Relaxed point defects in Ge3Si13 (P1)

Each is one defect in a periodic cell, named by the atoms that it adds and removes. Nearby atoms may have rearranged, and its site needn't be the most stable one. Unless it was free, the lattice is the bulk crystal's, which may come from another functional.

Tl in place of one Ge atom (Ge11Si52Tl, charge -1), loosely relaxed in r2SCAN:
64
Lattice="3.3583 -1.1066 -9.6276 5.5954 -10.1928 0.0001 -7.8324 -10.1933 0.0003" pbc="T T T"
Ge 4.414 -15.362 -9.179
Ge -2.223 -15.306 -9.161
Ge -1.106 -13.123 -9.036
Tl 5.614 -13.084 -9.034
Si 1.104 -17.111 -8.526
Si 2.231 -6.896 -8.543
Si 3.356 -4.829 -8.463
Si 2.186 -15.041 -8.442
Si -1.113 -8.772 -7.978
Si 5.582 -8.765 -7.971
Si -1.106 -16.907 -7.786
Si -0.006 -6.71 -7.804
Si -4.485 -10.557 -7.346
Si 2.237 -10.556 -7.337
Si -3.342 -8.496 -7.214
Si 3.356 -8.484 -7.216
Si -1.115 -12.403 -6.739
Si 5.587 -12.362 -6.621
Si -0.004 -10.334 -6.625
Si 6.707 -10.317 -6.58
Ge 2.233 -14.235 -6.18
Ge 3.347 -4.047 -6.199
Si -3.345 -12.13 -6.02
Si 3.364 -12.114 -5.971
Si -1.116 -16.106 -5.564
Si 0.004 -5.903 -5.578
Si -0.035 -14.006 -5.397
Si 1.097 -3.808 -5.389
Si -3.355 -7.745 -4.973
Si 3.356 -7.744 -4.973
Si 4.482 -5.68 -4.852
Si -2.227 -5.681 -4.843
Si -1.117 -19.741 -4.363
Si -0.009 -9.563 -4.399
Si 0.005 -17.686 -4.22
Si 1.121 -7.488 -4.227
Si -3.355 -11.393 -3.776
Si 3.327 -11.385 -3.742
Si -2.239 -9.319 -3.623
Si 4.469 -9.321 -3.619
Si -0.011 -13.232 -3.16
Si 1.128 -3.051 -3.178
Si -5.592 -11.155 -3.038
Si 1.088 -11.128 -3.034
Ge -3.372 -15.068 -2.595
Ge -2.256 -4.865 -2.59
Si -2.234 -12.965 -2.428
Si 4.509 -12.963 -2.448
Si 0.012 -16.946 -2.001
Si 1.153 -6.72 -1.992
Si 1.063 -14.869 -1.845
Si 2.205 -4.635 -1.842
Si -2.284 -8.59 -1.38
Si 4.437 -8.615 -1.373
Ge -2.24 -16.723 -1.194
Ge -1.107 -6.518 -1.203
Si 1.063 -10.31 -0.86
Si -5.556 -10.384 -0.805
Si -4.477 -8.309 -0.633
Si 2.218 -8.304 -0.636
Si -2.213 -12.318 -0.165
Si -0.99 -2.143 -0.212
Ge -7.801 -10.2 -0.014
Ge -1.146 -10.172 -0.007

Tl in place of one Ge atom (Ge11Si52Tl, charge +1), loosely relaxed in r2SCAN:
64
Lattice="3.3583 -1.1066 -9.6276 5.5954 -10.1928 0.0001 -7.8324 -10.1933 0.0003" pbc="T T T"
Ge 3.344 -1.167 -9.612
Ge 4.456 -15.291 -9.182
Ge -2.294 -15.289 -9.149
Ge -1.129 -13.138 -9.048
Ge 5.595 -13.137 -9.027
Si 1.137 -17.139 -8.534
Si 2.2 -15.045 -8.46
Si 2.209 -6.918 -8.516
Si 3.284 -4.836 -8.448
Si -1.13 -8.759 -7.972
Si 5.598 -8.763 -7.959
Si -1.092 -16.896 -7.84
Si -0.01 -6.694 -7.792
Si -4.484 -10.561 -7.34
Si 2.223 -10.568 -7.32
Si -3.347 -8.502 -7.196
Si 3.367 -8.49 -7.225
Si -1.123 -12.404 -6.746
Si 5.592 -12.403 -6.738
Si -0.013 -10.324 -6.61
Si 6.714 -10.336 -6.601
Ge 2.233 -14.242 -6.19
Ge 3.313 -4.025 -6.171
Si -3.345 -12.123 -6.025
Si 3.372 -12.131 -6.02
Si -1.078 -16.116 -5.593
Si -0.012 -5.913 -5.562
Si -0.026 -14 -5.423
Si 1.055 -3.816 -5.386
Si -3.354 -7.732 -4.967
Si 4.512 -5.713 -5.045
Si 3.352 -7.75 -4.925
Si -2.236 -5.676 -4.85
Si -1.109 -19.77 -4.363
Si -0.013 -9.566 -4.36
Si 0.015 -17.7 -4.22
Si 1.11 -7.486 -4.211
Si -3.366 -11.356 -3.784
Si 3.351 -11.38 -3.778
Si -2.244 -9.284 -3.63
Si 4.497 -9.326 -3.611
Si 0.034 -13.232 -3.182
Si 1.043 -3.034 -3.161
Si -5.603 -11.177 -3.024
Si 1.138 -11.146 -3.047
Ge -2.261 -4.892 -2.587
Tl -3.415 -15.08 -2.521
Si -2.142 -12.83 -2.496
Si 4.436 -12.956 -2.442
Si 0.057 -16.989 -1.972
Si 1.091 -6.782 -1.946
Si 1.074 -14.873 -1.849
Si 2.031 -4.652 -1.822
Si -2.285 -8.651 -1.355
Si 4.454 -8.665 -1.341
Ge -2.159 -16.837 -1.155
Ge -1.151 -6.561 -1.182
Si -5.599 -10.423 -0.791
Si 1.145 -10.427 -0.793
Si -4.472 -8.368 -0.607
Si 2.241 -8.341 -0.61
Si -2.245 -12.37 -0.172
Si -1.129 -2.159 -0.169
Ge -1.108 -10.223 -0.015

Tl in place of one Ge atom (Ge11Si52Tl, charge +3), loosely relaxed in r2SCAN:
64
Lattice="3.3583 -1.1066 -9.6276 5.5954 -10.1928 0.0001 -7.8324 -10.1933 0.0003" pbc="T T T"
Ge -4.464 -11.313 -9.614
Ge 4.478 -15.271 -9.184
Ge -2.289 -15.267 -9.125
Ge -1.126 -13.118 -9.043
Ge 5.592 -13.11 -9.014
Si 1.128 -17.079 -8.555
Si 2.215 -6.902 -8.526
Si 2.234 -15.007 -8.446
Si 3.299 -4.813 -8.422
Si 5.605 -8.758 -7.963
Si -1.113 -8.739 -7.985
Si -1.091 -16.892 -7.844
Si 0 -6.673 -7.796
Si 2.228 -10.564 -7.317
Si -4.49 -10.539 -7.349
Si -3.326 -8.5 -7.222
Si 3.376 -8.483 -7.244
Si -1.113 -12.387 -6.75
Si 5.596 -12.394 -6.726
Si -0.003 -10.312 -6.616
Si 6.715 -10.331 -6.602
Ge 2.241 -14.244 -6.175
Ge 3.316 -4.013 -6.133
Si -3.328 -12.124 -6.028
Si 3.38 -12.133 -6.009
Si -1.056 -16.112 -5.609
Si -0.002 -5.91 -5.564
Si -0.02 -13.993 -5.43
Si 1.055 -3.813 -5.374
Si 3.342 -7.777 -4.951
Si -3.352 -7.742 -4.994
Si 4.54 -5.76 -5.05
Si -2.219 -5.686 -4.839
Si -1.102 -19.774 -4.37
Si -0.007 -9.57 -4.366
Si 0.027 -17.712 -4.245
Si 1.113 -7.485 -4.219
Si -3.387 -11.398 -3.786
Si 3.357 -11.393 -3.767
Si -2.232 -9.321 -3.631
Si 4.503 -9.342 -3.636
Si 0.056 -13.23 -3.195
Si 1.039 -3.032 -3.15
Si -5.606 -11.183 -3.018
Si 1.144 -11.134 -3.045
Tl -3.485 -15.046 -2.59
Ge -2.246 -4.888 -2.587
Si 4.439 -12.956 -2.415
Si -2.084 -12.818 -2.44
Si 0.086 -16.956 -2.022
Si 1.084 -6.794 -1.956
Si 1.103 -14.848 -1.846
Si 2.001 -4.656 -1.779
Si -2.288 -8.627 -1.377
Si 4.416 -8.625 -1.398
Ge -1.143 -6.543 -1.185
Ge -2.082 -16.875 -1.118
Si -5.593 -10.402 -0.802
Si 1.145 -10.418 -0.795
Si -4.472 -8.354 -0.61
Si 2.231 -8.33 -0.607
Si -1.133 -2.112 -0.153
Si -2.24 -12.332 -0.148
Ge -1.099 -10.182 -0.014

Tl in place of one Ge atom (Ge11Si52Tl, atomic moments summing to 0.5 μB), loosely relaxed in r2SCAN:
64
Lattice="3.3583 -1.1066 -9.6276 5.5954 -10.1928 0.0001 -7.8324 -10.1933 0.0003" pbc="T T T"
Ge -2.219 -15.303 -9.166
Ge 4.39 -15.399 -9.143
Tl 5.633 -13.07 -9.07
Ge -1.105 -13.123 -9.036
Si 1.104 -17.117 -8.526
Si 2.238 -6.9 -8.545
Si 3.365 -4.837 -8.459
Si 2.168 -15.029 -8.434
Si -1.119 -8.78 -7.975
Si 5.578 -8.755 -7.979
Si -1.103 -16.898 -7.787
Si 0.01 -6.72 -7.788
Si -4.479 -10.565 -7.35
Si 2.23 -10.549 -7.342
Si -3.343 -8.496 -7.214
Si 3.356 -8.484 -7.215
Si -1.12 -12.399 -6.741
Si 5.566 -12.381 -6.582
Si -0.006 -10.333 -6.621
Si 6.708 -10.324 -6.619
Ge 2.22 -14.24 -6.165
Ge 3.353 -4.048 -6.199
Si -3.345 -12.132 -6.019
Si 3.34 -12.114 -5.975
Si -1.122 -16.103 -5.562
Si 0.001 -5.913 -5.562
Si -0.046 -14.002 -5.398
Si 1.104 -3.826 -5.389
Si -3.357 -7.749 -4.969
Si 3.356 -7.742 -4.975
Si 4.48 -5.681 -4.851
Si -2.231 -5.684 -4.844
Si -1.122 -19.758 -4.362
Si -0.011 -9.56 -4.395
Si 0.005 -17.68 -4.227
Si 1.125 -7.492 -4.224
Si -3.351 -11.392 -3.779
Si 3.331 -11.381 -3.735
Si -2.238 -9.32 -3.623
Si 4.47 -9.317 -3.625
Si -0.018 -13.22 -3.162
Si 1.134 -3.046 -3.175
Si -5.583 -11.156 -3.042
Si 1.09 -11.126 -3.042
Ge -3.372 -15.064 -2.599
Ge -2.243 -4.869 -2.587
Si 4.515 -12.964 -2.459
Si -2.237 -12.963 -2.429
Si 0.011 -16.939 -1.977
Si 1.154 -6.717 -1.994
Si 1.082 -14.836 -1.853
Si 2.209 -4.635 -1.846
Si -2.283 -8.589 -1.382
Si 4.44 -8.615 -1.374
Ge -2.245 -16.712 -1.198
Ge -1.102 -6.523 -1.202
Si 1.051 -10.296 -0.863
Si -5.553 -10.388 -0.805
Si -4.473 -8.311 -0.632
Si 2.224 -8.295 -0.641
Si -2.217 -12.313 -0.171
Si -0.97 -2.154 -0.214
Ge -7.797 -10.195 -0.021
Ge -1.155 -10.171 -0.007

Tl in place of one Ge atom (Ge11Si52Tl, charge +2, atomic moments summing to 0.5 μB), loosely relaxed in r2SCAN:
64
Lattice="3.3583 -1.1066 -9.6276 5.5954 -10.1928 0.0001 -7.8324 -10.1933 0.0003" pbc="T T T"
Ge 3.356 -1.151 -9.616
Ge 4.468 -15.291 -9.183
Ge -2.293 -15.285 -9.135
Ge -1.13 -13.134 -9.048
Ge 5.591 -13.132 -9.023
Si 1.131 -17.114 -8.541
Si 2.218 -15.032 -8.453
Si 2.211 -6.917 -8.522
Si 3.291 -4.832 -8.434
Si -1.122 -8.758 -7.979
Si 5.599 -8.769 -7.963
Si -1.095 -16.903 -7.843
Si -0.006 -6.693 -7.794
Si -4.488 -10.559 -7.345
Si 2.225 -10.575 -7.32
Si -3.338 -8.51 -7.211
Si 3.369 -8.495 -7.237
Si -1.118 -12.403 -6.75
Si 5.594 -12.407 -6.734
Si -0.008 -10.326 -6.614
Si 6.713 -10.341 -6.604
Ge 2.236 -14.25 -6.183
Ge 3.313 -4.029 -6.15
Si -3.337 -12.133 -6.028
Si 3.376 -12.141 -6.017
Si -1.066 -16.123 -5.602
Si -0.008 -5.919 -5.564
Si -0.025 -14.004 -5.428
Si 1.053 -3.822 -5.381
Si 4.526 -5.749 -5.051
Si -3.354 -7.746 -4.982
Si 3.346 -7.773 -4.94
Si -2.229 -5.689 -4.848
Si -1.105 -19.782 -4.367
Si -0.008 -9.577 -4.363
Si 0.02 -17.716 -4.235
Si 1.111 -7.493 -4.217
Si -3.375 -11.389 -3.785
Si 3.357 -11.397 -3.774
Si -2.238 -9.313 -3.635
Si 4.499 -9.343 -3.626
Si 0.049 -13.238 -3.19
Si 1.044 -3.044 -3.155
Si -5.604 -11.191 -3.023
Si 1.144 -11.149 -3.047
Tl -3.451 -15.065 -2.558
Ge -2.252 -4.9 -2.589
Si -2.108 -12.832 -2.465
Si 4.439 -12.967 -2.429
Si 0.076 -16.978 -2.001
Si 1.083 -6.798 -1.952
Si 1.091 -14.866 -1.849
Si 2.015 -4.667 -1.797
Si 4.433 -8.654 -1.372
Si -2.289 -8.646 -1.37
Ge -1.15 -6.561 -1.184
Ge -2.117 -16.865 -1.135
Si -5.597 -10.42 -0.8
Si 1.142 -10.431 -0.795
Si -4.474 -8.368 -0.61
Si 2.233 -8.345 -0.611
Si -2.242 -12.357 -0.157
Si -1.132 -2.144 -0.161
Ge -1.108 -10.208 -0.018
